Relaxed point defects in Au6Si3Sn7P12 (R3)

Each is one defect in a periodic cell, named by the atoms that it adds and removes. Nearby atoms may have rearranged, and its site needn't be the most stable one. Unless it was free, the lattice is the bulk crystal's, which may come from another functional.

P in place of one Si atom (Au12P25Si5Sn14, charge -1), loosely relaxed in r2SCAN+rVV10:
56
Lattice="-7.4661 -4.3105 6.0745 0 8.6211 6.0745 -7.4661 4.3105 -6.0745" pbc="T T T"
P -5.83 3.095 -2.363
P -9.323 3.67 -2.416
P -7.097 6.359 -2.305
Sn -9.192 1.273 -1.557
Sn -9.258 7.481 -1.557
Sn -3.835 4.365 -1.53
Sn -7.478 4.273 -0.595
P -5.645 1.112 0.702
P -11.205 4.264 0.681
P -5.623 7.378 0.783
P -9.284 1.325 0.936
P -9.182 7.377 0.934
P -3.967 4.18 0.972
Au -1.512 -0.686 1.177
Au -14.702 1.715 1.245
Sn -11.857 1.744 1.209
Sn -3.114 1.693 1.209
Sn -7.388 9.241 1.224
Au -6.154 11.891 1.25
Si -5.548 -1.026 1.466
Si -3.834 8.601 1.505
Au -8.983 5.15 1.861
Au -7.484 2.618 1.962
Au -5.993 5.178 1.984
P -13.099 5.517 3.634
P -5.611 -1.078 3.741
P -3.968 2.181 3.698
P -11.154 2.43 3.654
P -7.312 8.422 3.688
P -3.716 8.534 3.779
P -9.203 -1.215 3.987
P -1.792 5.616 3.987
P -11.316 8.555 4.023
Sn -7.446 0.698 4.272
Au -6.122 3.33 4.292
Au -9.043 3.621 4.281
Sn -10.589 6.032 4.269
Au -7.349 6.016 4.329
Sn -4.4 6.01 4.324
Si -3.808 0.083 4.48
P -12.928 3.394 4.52
Si -5.583 9.608 4.502
Au -5.953 -3.402 4.847
Au -14.883 6.959 4.902
P -7.332 -0.161 6.736
P -5.811 3.13 6.694
P -9.349 3.507 6.743
P -7.256 6.314 6.795
P -11.464 6.398 6.767
P -3.64 6.692 6.771
Si -5.592 1.045 7.481
Sn -9.332 1.138 7.581
Sn -3.795 4.319 7.603
Sn -9.339 7.505 7.573
Sn -7.484 4.252 8.469
Au -8.948 5.137 10.896
